Relaxed structures: amorphous SiO2/HfO2 with an oxide layer of 50% Ga and 50% Ge

Each slab has the added oxide between SiO2 below and HfO2 above. Learned potentials melted, quenched and relaxed it. DFT then relaxed only its middle, for up to 12 steps.

A slab (Ga4Ge4Hf24O110Si24), relaxed in r2SCAN:
166
Lattice="10.5 0 0 0 10.5 0 0 0 29" pbc="T T F"
O 10.183 8.895 5.262
O 0.717 1.18 5.485
O 9.416 6.224 5.533
O 10.373 3.712 5.611
O 7.665 4.291 5.883
O 4.187 0.811 5.98
O 5.076 3.48 6.025
Si 9.2 7.764 6.028
Si 0.645 10.102 5.957
O 7.568 8.087 6.082
O 2.205 9.547 6.113
O 2.51 2.918 6.162
Si 9.216 4.729 6.187
Si 0.905 2.618 6.288
O 4.89 8.663 6.435
Si 3.995 2.358 6.554
Si 6.223 4.49 6.63
O 5.842 6.102 6.592
Si 3.746 9.859 6.653
Si 6.169 7.696 6.891
O 10.27 10.38 7.29
O 9.73 7.758 7.563
O 9.373 4.705 7.817
O 0.59 2.769 7.908
O 4.166 2.169 8.174
O 6.368 3.982 8.158
Si 9.988 9.17 8.304
O 3.679 10.112 8.274
O 6.127 0.39 8.455
O 6.428 7.874 8.514
Si 10.389 3.931 8.829
Si 4.596 0.791 8.936
O 0.977 9.071 8.924
O 8.571 9.499 8.981
O 1.023 4.862 9.469
Si 7.272 10.259 9.582
Si 6.396 4.589 9.691
O 9.585 3.115 10.009
O 7.028 6.081 10.093
Si 6.255 7.56 10.061
O 4.881 4.655 10.262
O 7.869 1.015 10.423
O 4.321 0.921 10.493
Si 1.355 8.779 10.474
O 7.11 3.505 10.606
O 1.208 7.19 10.585
O 6.68 9.064 10.599
O 4.802 7.216 10.714
Si 1.325 5.628 10.848
Si 8.331 2.51 10.853
O 2.788 9.319 10.982
Si 4.362 5.758 11.315
O 0.132 9.357 11.412
O 2.799 5.444 11.454
Si 3.501 0.147 11.661
O 0.284 5.057 11.958
O 2.346 0.963 12.367
O 8.54 2.531 12.473
O 4.742 10.353 12.707
O 4.947 5.676 12.842
Si 10.427 9.04 12.978
O 0.641 7.594 13.373
O 8.91 9.135 13.444
Ga 0.268 5.825 13.518
O 3.531 7.652 13.932
O 0.944 9.879 13.911
Si 8.171 2.139 13.994
O 7.689 0.626 14.124
Ga 2.108 0.855 14.203
Si 4.264 6.263 14.194
O 3.017 2.459 14.253
Ge 4.946 10.265 14.42
Ga 2.083 8.484 14.635
O 6.958 3.018 14.73
O 3.035 5.299 14.712
O 6.239 9.127 14.708
Si 7.886 9.537 14.699
O 9.528 2.547 14.823
O 3.296 10.008 15.026
O 10.329 5.525 15.158
O 8.108 7.681 15.182
Ge 3.008 3.701 15.371
O 5.397 6.287 15.373
O 5.305 1.098 15.554
O 1.181 0.949 15.913
Si 5.939 2.528 15.896
Ge 0.192 2.318 16.065
Ge 6.844 6.854 16.113
Ga 9.656 6.889 16.09
O 1.062 8.183 16.131
O 4.651 3.603 16.196
O 1.418 3.696 16.228
O 8.386 9.895 16.209
O 8.049 5.643 16.595
O 6.624 2.661 17.402
O 6.428 7.824 17.584
O 9.996 2.667 17.661
O 9.62 7.778 17.704
Hf 1.345 9.192 17.831
O 3.172 8.026 17.887
O 2.956 5.301 18.045
O 2.99 10.492 18.046
O 2.945 2.798 18.143
Hf 8.204 4.199 18.144
O 10.046 5.188 18.144
Hf 8.286 9.38 18.113
O 6.432 10.406 18.145
O 10.108 10.358 18.168
O 6.345 5.11 18.268
Hf 1.286 4.074 18.397
Hf 4.601 4.051 18.375
Hf 4.681 9.322 18.368
O 1.14 7.886 19.397
Hf 6.558 1.413 19.5
Hf 10.009 1.354 19.53
O 8.214 2.62 19.501
Hf 9.921 6.723 19.504
Hf 2.968 6.754 19.481
Hf 2.914 1.371 19.552
Hf 6.483 6.694 19.556
O 4.913 2.585 19.673
O 8.134 7.888 19.677
O 1.087 2.651 19.784
O 4.828 7.898 19.771
O 8.229 5.343 19.925
O 4.661 0.086 19.996
O 8.254 0.12 19.956
O 1.265 0.153 20.027
O 1.265 5.421 20.002
O 4.603 5.37 20.009
O 2.968 1.273 21.649
O 6.467 1.271 21.65
O 2.966 6.523 21.648
O 6.471 6.519 21.645
O 9.978 6.525 21.648
O 9.974 1.275 21.651
O 2.965 3.995 21.846
O 6.467 3.993 21.842
O 9.968 3.996 21.842
O 2.969 9.246 21.849
O 6.468 9.243 21.843
O 9.97 9.246 21.848
Hf 1.217 5.112 22.132
Hf 4.715 5.108 22.128
Hf 8.216 5.108 22.13
Hf 1.219 10.361 22.135
Hf 4.718 10.359 22.134
Hf 8.217 10.358 22.135
Hf 2.964 2.523 23.235
Hf 6.465 2.522 23.234
Hf 9.968 2.525 23.235
Hf 2.968 7.772 23.234
Hf 6.468 7.769 23.232
Hf 9.971 7.774 23.236
O 1.218 1.231 23.608
O 4.716 1.226 23.607
O 8.214 1.226 23.606
O 1.218 6.479 23.608
O 4.719 6.474 23.601
O 8.219 6.476 23.601
O 1.214 3.673 23.661
O 4.716 3.667 23.656
O 8.216 3.669 23.657
O 1.22 8.921 23.665
O 4.72 8.916 23.659
O 8.216 8.918 23.66

A slab (Ga4Ge4Hf24O110Si24), relaxed in r2SCAN:
166
Lattice="10.5 0 0 0 10.5 0 0 0 29" pbc="T T F"
O 1.71 0.561 5.259
O 2.025 3.406 5.386
O 2.77 6.049 5.649
O 9.518 6.581 5.638
O 8.828 3.955 5.697
O 10.242 9.147 5.732
O 4.935 7.755 5.762
O 2.35 8.626 5.766
Si 1.447 2 5.98
O 10.325 1.927 6.102
Si 1.227 9.735 6.102
O 7.623 1.511 6.207
Si 3.375 7.465 6.217
O 7.717 8.217 6.313
Si 2.111 4.739 6.362
Si 9.323 7.994 6.421
Si 8.882 2.516 6.474
Si 9.522 5.212 6.481
Si 6.15 8.318 6.733
O 5.924 9.937 6.825
O 0.576 4.932 6.861
Si 6.875 0.625 7.373
O 2.175 1.933 7.437
O 3.033 4.495 7.658
O 1.116 10.161 7.692
O 8.635 5.38 7.849
O 3.365 7.484 7.842
O 9.944 7.774 7.927
O 8.842 2.826 8.072
O 5.944 7.46 8.113
O 8.086 10.448 8.219
O 5.98 1.523 8.366
Si 1.67 0.915 8.589
Si 8.258 4.146 8.824
Si 4.543 7.228 8.932
O 6.67 3.954 9.047
Si 3.378 4.441 9.212
O 4.229 3.096 9.43
O 2.79 0.242 9.529
Si 5.76 2.687 9.454
O 4.283 5.736 9.536
Si 10.152 8.092 9.501
O 0.802 1.858 9.581
O 9.983 9.682 9.762
Si 8.464 10.294 9.82
O 2.053 4.215 10.136
O 9.116 4.41 10.143
O 0.892 7.222 10.157
O 4.542 8.171 10.199
O 7.515 9.203 10.559
O 8.438 1.161 10.697
Si 1.477 2.808 10.739
O 9.22 7.546 10.87
O 6.146 2.314 10.966
Si 2.961 0.445 11.135
O 4.431 10.368 11.425
O 2.669 1.995 11.47
Si 0.087 6.894 11.599
Si 9.554 4.081 11.655
Si 4.657 8.78 11.679
Si 7.504 1.977 11.767
O 0.298 3.073 11.782
Si 7.634 8.239 11.939
O 1.832 10.086 11.955
O 10.202 5.469 12.211
O 8.282 3.314 12.297
O 7.644 6.632 12.429
O 6.045 8.511 12.405
O 3.45 8.195 12.612
O 0.799 7.75 12.755
Si 1.997 8.82 12.951
O 7.077 1.129 13.051
O 8.452 9.053 13.136
O 5.195 5.838 13.474
O 4.155 0.785 13.753
Ge 6.832 6.169 13.935
Ge 5.804 0.996 14.228
O 3.111 3.837 14.438
O 1.939 9.38 14.505
Ga 3.843 5.513 14.62
Ge 7.71 9.066 14.741
O 7.478 4.807 14.866
Ga 2.992 0.382 15.032
O 2.696 6.774 15.149
O 7.16 7.456 15.116
O 6.311 10.069 15.1
O 5.75 2.251 15.392
O 1.839 1.565 15.705
Ge 2.311 3.233 15.831
Ga 6.231 3.895 15.793
Ga 2.606 8.295 15.982
O 8.695 9.697 16.043
O 0.973 4.279 16.201
O 4.822 5.048 16.171
O 3.835 9.733 16.328
O 3.144 3.3 17.503
O 1.719 8.505 17.592
O 6.482 3.75 17.73
Hf 8.034 10.461 17.735
O 6.247 1.105 17.845
O 9.802 1.097 17.905
O 9.459 3.815 17.984
Hf 0.721 4.972 17.972
O 2.643 5.97 18.045
O 9.639 6.317 17.969
Hf 4.417 4.969 18.127
O 6.162 6.226 18.126
Hf 4.66 10.325 18.104
O 2.678 0.631 18.266
Hf 7.931 5.082 18.417
O 6.543 9.161 18.389
Hf 0.804 10.218 18.451
O 9.349 9.242 18.677
O 4.203 8.712 19.205
O 1.081 3.503 19.34
Hf 2.775 2.314 19.385
Hf 6.267 2.417 19.437
Hf 9.677 2.434 19.449
Hf 2.556 7.515 19.408
Hf 5.989 7.6 19.498
Hf 9.822 7.569 19.547
O 4.498 3.545 19.598
O 7.965 1.125 19.845
O 4.583 1.024 19.887
O 7.861 3.746 19.906
O 0.899 6.255 19.926
O 4.363 6.317 19.947
O 7.939 6.619 19.931
O 1.021 8.834 19.92
O 0.862 1.092 19.982
O 2.682 2.24 21.602
O 6.182 2.247 21.608
O 9.676 2.244 21.596
O 2.69 7.488 21.598
O 6.197 7.495 21.601
O 9.681 7.49 21.593
O 2.687 4.961 21.798
O 6.186 4.967 21.805
O 9.686 4.961 21.794
O 2.689 10.213 21.79
O 6.187 10.217 21.797
O 9.683 10.216 21.787
Hf 0.935 0.828 22.075
Hf 4.437 0.831 22.088
Hf 7.935 0.835 22.082
Hf 0.936 6.074 22.079
Hf 4.437 6.079 22.087
Hf 7.939 6.083 22.084
Hf 2.683 3.49 23.19
Hf 6.184 3.497 23.194
Hf 9.682 3.491 23.186
Hf 2.688 8.742 23.18
Hf 6.192 8.745 23.186
Hf 9.687 8.744 23.176
O 0.936 7.447 23.546
O 0.927 2.194 23.551
O 4.43 2.197 23.564
O 7.935 2.202 23.56
O 0.934 4.638 23.614
O 4.431 4.64 23.618
O 7.936 4.645 23.615
O 4.442 7.448 23.556
O 7.947 7.451 23.558
O 0.938 9.888 23.601
O 4.437 9.888 23.61
O 7.94 9.895 23.608

A slab (Ga4Ge4Hf24O110Si24), relaxed in r2SCAN:
166
Lattice="10.5 0 0 0 10.5 0 0 0 29" pbc="T T F"
O 8.546 9.016 5.244
O 9.991 1.163 5.441
O 8.214 6.169 5.474
O 1.482 3.083 5.87
O 9.409 3.753 5.887
Si 7.879 7.685 6.008
Si 9.007 10.452 5.996
O 6.736 4.058 6.07
O 7.59 0.715 6.213
Si 10.462 2.546 6.231
O 2.165 5.665 6.153
O 6.249 7.796 6.163
Si 8.198 4.75 6.317
O 4.088 3.887 6.49
O 3.49 7.952 6.457
Si 2.477 4.132 6.638
O 5.176 10.099 6.679
Si 4.969 8.501 6.901
Si 5.566 3.624 7.119
Si 2.273 7.023 7.051
O 0.841 7.789 7.101
Si 6.334 0.602 7.231
O 9.816 9.944 7.321
O 5.664 2.043 7.431
O 8.616 7.689 7.446
O 10.492 2.224 7.813
Si 10.016 8.405 7.822
O 8.33 4.993 7.934
O 2.137 4.033 8.223
O 5.89 4.426 8.518
O 4.992 8.235 8.49
O 6.987 0.029 8.596
O 2.608 6.528 8.576
Si 7.31 4.896 9.198
O 0.174 5.726 9.167
Si 1.58 5.141 9.274
Si 0.123 1.826 9.388
O 10.198 8.421 9.388
Si 3.686 7.78 9.451
O 9.157 1.258 9.693
O 1.271 0.686 9.797
O 2.586 8.932 9.822
Si 7.825 0.431 9.896
O 7.255 6.287 10.048
O 0.392 3.026 10.421
O 7.539 3.769 10.36
O 6.718 1.241 10.704
O 2.294 4.718 10.672
O 8.224 9.597 10.704
Si 1.642 9.925 10.744
O 4.248 7.173 10.818
Si 9.544 8.686 10.822
O 5.253 9.507 11.225
O 4.383 1.516 11.539
O 0.318 9.39 11.512
Si 5.627 0.533 11.642
Si 1.24 3.836 11.579
Si 7.694 6.601 11.598
O 9.066 7.437 11.676
Si 7.444 3.83 11.979
Si 5.042 8.074 11.958
O 2.445 10.178 12.226
O 6.438 7.357 12.309
O 0.385 4.894 12.397
O 8.104 5.252 12.378
O 8.141 2.52 12.628
O 1.896 2.799 12.636
Ga 3.094 1.508 12.736
O 6.014 3.962 12.791
O 6.395 0.413 13.067
O 4.128 8.281 13.291
O 1.434 7.433 13.53
Ge 2.448 8.772 13.533
Si 7.455 1.468 13.668
Hf 0.279 5.735 14.158
O 8.7 0.686 14.328
O 3.814 1.173 14.39
Si 5.875 3.844 14.426
O 6.557 2.355 14.732
O 9.27 6.856 14.693
O 4.325 3.982 14.755
O 9.925 4.075 14.834
O 2.092 9.654 15.059
O 6.85 4.762 15.402
Ge 2.876 0.624 15.697
O 1.69 5.343 15.679
Ga 8.482 3.808 15.752
Ga 2.873 3.933 15.76
Ga 8.994 8.049 15.92
O 7.516 9.338 15.941
Ge 8.694 0.259 16.036
O 2.189 2.188 16.345
O 10.062 9.578 16.256
O 8.392 2.048 16.538
O 3.152 10.382 17.271
O 0.253 7.333 17.431
O 3.241 4.379 17.516
O 8.46 4.431 17.523
O 8.134 7.341 17.509
O 5.702 0.351 17.608
O 5.601 7.35 17.573
O 2.753 7.455 17.628
O 5.88 3.759 17.743
Hf 1.391 9.066 17.715
O 0.628 3.793 17.798
Hf 1.565 5.727 17.813
O 8.223 0.179 17.907
O 0.7 0.601 17.872
Hf 6.749 5.631 17.851
Hf 6.737 9.041 17.925
Hf 6.805 1.982 18.006
Ge 1.357 2.223 18.14
Hf 4.154 0.292 19.077
Hf 4.286 3.889 19.139
Hf 4.122 7.358 19.099
Hf 9.386 7.357 19.141
Hf 9.498 3.986 19.18
Hf 9.617 0.417 19.286
O 2.727 2.149 19.288
O 0.013 9.091 19.268
O 5.227 2.036 19.437
O 5.306 5.636 19.352
O 0.066 5.695 19.358
O 5.215 9.105 19.381
O 2.643 9.237 19.514
O 0.058 2.217 19.557
O 8.025 2.225 19.568
O 2.738 5.668 19.586
O 7.952 5.689 19.584
O 7.916 8.934 19.62
O 3.835 0.389 21.236
O 9.087 0.391 21.245
O 3.833 3.893 21.238
O 9.084 3.894 21.245
O 3.835 7.391 21.237
O 9.086 7.39 21.244
O 1.307 0.396 21.436
O 6.559 0.398 21.436
O 1.306 3.896 21.433
O 6.558 3.897 21.436
O 1.308 7.395 21.435
O 6.56 7.397 21.438
Hf 2.421 2.147 21.721
Hf 7.673 2.147 21.728
Hf 2.422 5.646 21.721
Hf 7.674 5.647 21.73
Hf 2.423 9.146 21.722
Hf 7.675 9.147 21.729
Hf 5.086 0.395 22.822
Hf 10.339 0.395 22.828
Hf 5.086 3.896 22.822
Hf 10.339 3.895 22.827
Hf 5.086 7.396 22.823
Hf 10.339 7.395 22.827
O 0.984 2.147 23.249
O 3.791 2.144 23.192
O 6.232 2.146 23.249
O 9.043 2.147 23.201
O 0.986 5.645 23.248
O 3.793 5.647 23.193
O 9.044 5.647 23.203
O 0.985 9.147 23.248
O 3.793 9.143 23.194
O 6.233 9.148 23.249
O 9.045 9.143 23.202
O 6.233 5.645 23.25

A slab (Ga4Ge4Hf24O110Si24), relaxed in r2SCAN:
166
Lattice="10.5 0 0 0 10.5 0 0 0 29" pbc="T T F"
O 1.194 2.421 5.226
O 9.444 0.815 5.585
O 1.853 4.984 5.608
O 3.773 2.955 5.651
O 1.628 7.661 5.703
Si 2.246 3.444 5.943
O 3.962 6.274 5.929
O 5.391 8.342 5.859
O 7.312 9.922 5.884
O 5.031 0.62 6
Si 0.433 1.247 6.047
O 1.341 10.381 6.004
O 9.752 8.802 6.174
Si 2.404 6.354 6.298
O 6.418 5.698 6.43
Si 0.856 8.887 6.442
Si 8.786 10.09 6.437
Si 5.823 9.786 6.473
Si 4.861 2.137 6.558
O 6.269 3.005 6.57
Si 5.295 6.881 6.573
Si 6.443 4.4 7.423
O 2.088 3.343 7.542
O 0.125 1.775 7.551
O 2.34 6.485 7.927
O 1.108 8.76 8.039
O 4.353 1.982 8.109
O 5.719 9.681 8.102
O 8.699 10.322 8.052
O 5.27 7.155 8.175
O 5.158 4.375 8.418
Si 0.986 2.712 8.531
O 7.704 4.504 8.454
Si 1.553 7.498 8.941
Si 5.941 8.342 9.03
O 0.121 3.906 9.178
Si 4.523 3.091 9.254
O 7.543 8.419 9.448
Si 8.334 9.884 9.545
O 0.368 6.61 9.586
O 1.282 1.556 9.659
O 3.149 3.596 9.952
Si 7.74 4.415 10.125
O 2.436 8.174 10.123
O 7.288 0.391 10.244
Si 0.132 5.139 10.237
O 5.073 8.717 10.338
O 9.808 10.038 10.276
O 5.302 2.279 10.432
Si 0.331 0.739 10.69
O 7.718 2.893 10.669
O 6.376 5.081 10.72
O 9.075 5.139 10.719
Si 6.693 1.678 11.019
O 4.13 6.47 10.97
Si 3.779 8.029 10.992
O 1.367 4.898 11.307
O 9.986 1.916 11.457
Si 2.716 3.969 11.477
Si 5.2 5.527 11.74
O 1.363 0.232 11.846
O 4.104 4.406 12.229
O 2.248 2.715 12.356
O 3.667 8.592 12.524
O 6.529 1.231 12.585
O 5.937 6.271 12.935
Si 1.87 1.306 12.965
Ge 9.498 1.693 13.098
O 8.767 0.152 13.323
O 6.594 9.13 13.289
O 8.489 3.027 13.53
O 3.164 0.621 13.637
Si 7.144 0.084 13.654
Si 3.147 9.493 13.787
O 0.574 1.581 14.012
O 1.641 9.143 14.161
Hf 5.672 7.646 14.286
O 8.605 5.514 14.489
O 9.498 8.121 14.946
O 4.336 9.193 14.883
Ge 8.088 3.919 14.966
O 4.368 6.411 15.18
O 6.957 0.371 15.25
O 0.303 3.973 15.354
Ge 8.601 6.833 15.612
O 6.497 4.088 15.716
Hf 0.453 9.121 15.723
O 6.953 7.484 15.83
O 9.786 0.373 16.134
Ga 10.449 2.199 16.061
O 1.353 6.915 16.073
Ge 1.222 5.167 16.181
O 8.692 2.945 16.328
O 2.703 4.244 16.531
Hf 4.609 5.018 16.482
O 2.413 9.284 16.747
Ga 4.286 9.668 16.695
Ga 7.933 0.294 16.842
O 8.833 6.467 17.29
O 1.145 1.869 17.406
O 3.986 0.64 17.686
O 4.925 3.315 17.704
Hf 7.067 3.427 17.787
O 5.414 8.689 17.753
O 0.367 8.841 17.783
O 6.148 5.599 17.863
O 7.063 1.489 17.955
O 0.85 5.287 17.963
O 3.615 6.213 18.067
Hf 1.975 7.435 18.118
Hf 7.085 7.476 18.134
O 8.185 9.326 18.055
Hf 1.955 0.156 18.391
Hf 1.896 3.447 18.628
O 8.463 4.216 18.9
O 2.957 8.875 19.183
Hf 4.729 1.887 19.302
O 2.715 1.683 19.422
Hf 9.77 5.474 19.425
Hf 4.846 5.299 19.52
Hf 9.719 8.896 19.456
O 8.486 7.215 19.642
Ga 4.768 8.98 19.619
O 3.357 4.05 19.73
O 0.648 7.262 19.766
O 0.535 10.446 19.838
O 5.548 0.142 19.941
O 5.996 3.607 19.883
O 5.716 7.278 19.878
O 0.538 3.858 19.951
O 4.611 1.961 21.585
O 9.861 1.963 21.583
O 4.61 5.464 21.583
O 9.86 5.465 21.582
O 4.61 8.962 21.582
O 9.86 8.965 21.581
O 1.889 1.956 21.779
O 7.138 1.957 21.78
O 1.888 5.454 21.779
O 7.139 5.455 21.781
O 1.888 8.956 21.779
O 7.138 8.956 21.778
Hf 0.775 0.206 22.068
Hf 6.025 0.205 22.067
Hf 0.776 3.705 22.067
Hf 6.026 3.707 22.068
Hf 0.776 7.206 22.065
Hf 6.026 7.206 22.067
Hf 3.361 1.955 23.169
Hf 8.612 1.956 23.169
Hf 3.361 5.455 23.168
Hf 8.612 5.456 23.167
Hf 3.362 8.954 23.167
Hf 8.611 8.956 23.168
O 4.657 0.207 23.539
O 9.907 0.21 23.541
O 4.656 3.71 23.54
O 9.907 3.711 23.537
O 4.657 7.21 23.54
O 9.907 7.211 23.538
O 2.216 0.205 23.593
O 7.466 0.206 23.592
O 2.215 3.704 23.593
O 7.466 3.705 23.596
O 2.216 7.204 23.591
O 7.467 7.205 23.593

A slab (Ga4Ge4Hf24O110Si24), relaxed in r2SCAN:
166
Lattice="10.5 0 0 0 10.5 0 0 0 29" pbc="T T F"
O 4.05 3.231 5.284
O 6.595 4.036 5.357
O 1.349 4.02 5.537
O 7.47 6.649 5.548
O 6.12 1.372 5.694
O 5.039 7.69 5.702
O 3.249 5.728 5.767
Si 5.555 2.891 5.869
O 6.96 9.418 5.904
Si 2.902 4.169 6.017
O 9.084 4.483 5.956
Si 7.578 5.099 6.121
Si 6.583 7.89 6.184
O 8.576 0.774 6.375
Si 0.034 3.964 6.521
Si 3.808 7.034 6.531
Si 7.029 0.372 6.63
O 2.605 8.134 6.641
O 0.008 2.388 6.909
O 0.534 10.145 6.873
Si 9.966 0.881 7.186
O 5.448 2.96 7.475
Si 1.488 8.949 7.527
O 2.979 3.756 7.608
O 0.316 5.029 7.713
O 6.995 5.216 7.657
O 6.71 7.757 7.808
O 4.504 6.445 7.905
O 0.514 7.755 8.083
O 6.599 0.377 8.255
Si 4.164 3.02 8.432
Si 6.077 6.374 8.375
O 2.411 9.719 8.612
O 9.461 0.794 8.715
Si 0.559 6.25 8.724
O 3.743 1.508 8.841
O 1.986 5.936 9.459
Si 3.018 0.305 9.585
O 4.102 4.068 9.747
O 9.794 6.15 9.712
Si 6.036 0.104 9.771
O 6.091 6.135 9.954
Si 10.412 0.862 10.095
O 1.585 0.813 10.23
O 4.443 10.183 10.156
O 6.873 9.328 10.348
Si 2.81 4.878 10.425
O 10.044 2.366 10.57
O 6.443 1.378 10.723
O 1.833 3.656 10.823
O 9.969 10.068 10.993
Si 9.62 6.074 11.304
Si 6.475 6.185 11.51
Si 0.456 3.291 11.566
O 8.069 6.099 11.654
O 3.11 5.793 11.766
O 10.223 4.708 11.907
O 10.363 7.432 11.854
Si 6.799 8.98 11.931
O 5.984 7.61 12.127
Si 9.837 8.932 12.153
Si 6.604 1.266 12.359
O 5.835 5.045 12.457
O 8.284 8.795 12.54
O 6.159 10.222 12.725
O 0.65 2.33 12.832
O 8.139 1.441 12.891
O 5.47 2.175 13.06
Ge 2.703 6.156 13.455
O 0.078 9.595 13.454
Hf 9.885 1.255 13.895
O 1.959 7.703 13.876
O 1.724 4.848 14.041
Si 5.584 5.302 14.048
O 4.252 6.204 14.283
O 6.89 6.173 14.559
Si 5.23 2.365 14.673
Ge 1.407 9.158 14.782
O 5.481 3.958 14.902
O 1.09 0.469 15.075
O 3.755 1.982 15.222
O 10.046 2.838 15.152
O 5.762 8.94 15.197
O 6.333 1.492 15.42
Ga 0.979 3.994 15.42
Ge 6.864 7.579 15.537
O 8.253 8.629 15.644
O 8.913 0.536 15.668
O 2.983 9.533 15.667
Ga 7.108 10.415 15.702
O 0.476 8.337 16.174
Hf 2.542 0.998 16.442
O 1.34 2.695 16.84
O 1.138 5.182 16.882
Hf 4.58 8.897 16.949
Hf 9.892 1.767 17.039
Ga 1.489 6.983 17.003
O 6.15 7.178 17.089
Ga 9.361 9.013 17.117
O 3.299 7.326 17.315
O 6.462 10.057 17.444
O 8.735 3.24 17.471
O 3.705 0.055 17.848
O 0.99 0.298 17.776
O 8.783 7.542 18.143
O 9.031 0.07 18.257
O 3.383 3.456 18.334
Hf 1.409 3.929 18.663
O 1.264 7.166 18.808
O 6.49 3.725 18.942
Hf 6.651 7.188 19.048
O 4.949 8.446 18.996
O 10.488 2.38 19.153
Hf 7.024 0.212 19.25
Hf 8.5 3.706 19.34
O 10.298 4.997 19.39
Hf 3.305 7.196 19.422
O 5.038 5.957 19.465
Hf 4.726 3.961 19.605
Hf 0.407 0.286 19.657
Ge 3.683 0.255 19.675
O 5.229 1.097 19.657
Hf 9.926 7.025 19.692
O 2.359 1.446 19.991
O 2.575 5.276 20.015
O 7.878 5.747 19.963
O 7.367 8.884 20.027
O 10.406 8.957 20.039
O 2.7 9.205 20.006
O 7.899 1.843 20.051
O 9.084 0.174 21.647
O 9.082 3.671 21.649
O 3.83 7.167 21.648
O 9.079 7.169 21.643
O 3.835 0.173 21.654
O 3.832 3.669 21.655
O 1.305 0.172 21.848
O 6.552 0.168 21.845
O 1.302 3.67 21.849
O 6.551 3.668 21.847
O 1.299 7.17 21.838
O 6.55 7.169 21.837
Hf 2.419 1.922 22.139
Hf 7.668 1.919 22.132
Hf 2.416 5.422 22.132
Hf 7.666 5.42 22.126
Hf 2.416 8.919 22.13
Hf 7.666 8.919 22.124
Hf 5.08 0.167 23.239
Hf 10.329 0.169 23.235
Hf 5.08 3.668 23.24
Hf 10.327 3.67 23.238
Hf 5.079 7.167 23.232
Hf 10.327 7.169 23.23
O 3.782 1.922 23.618
O 9.03 1.922 23.609
O 3.78 5.423 23.61
O 9.029 5.425 23.605
O 3.782 8.918 23.605
O 9.031 8.92 23.6
O 0.973 1.92 23.662
O 6.224 1.916 23.658
O 0.972 5.423 23.656
O 6.224 5.42 23.654
O 0.974 8.917 23.654
O 6.225 8.915 23.654
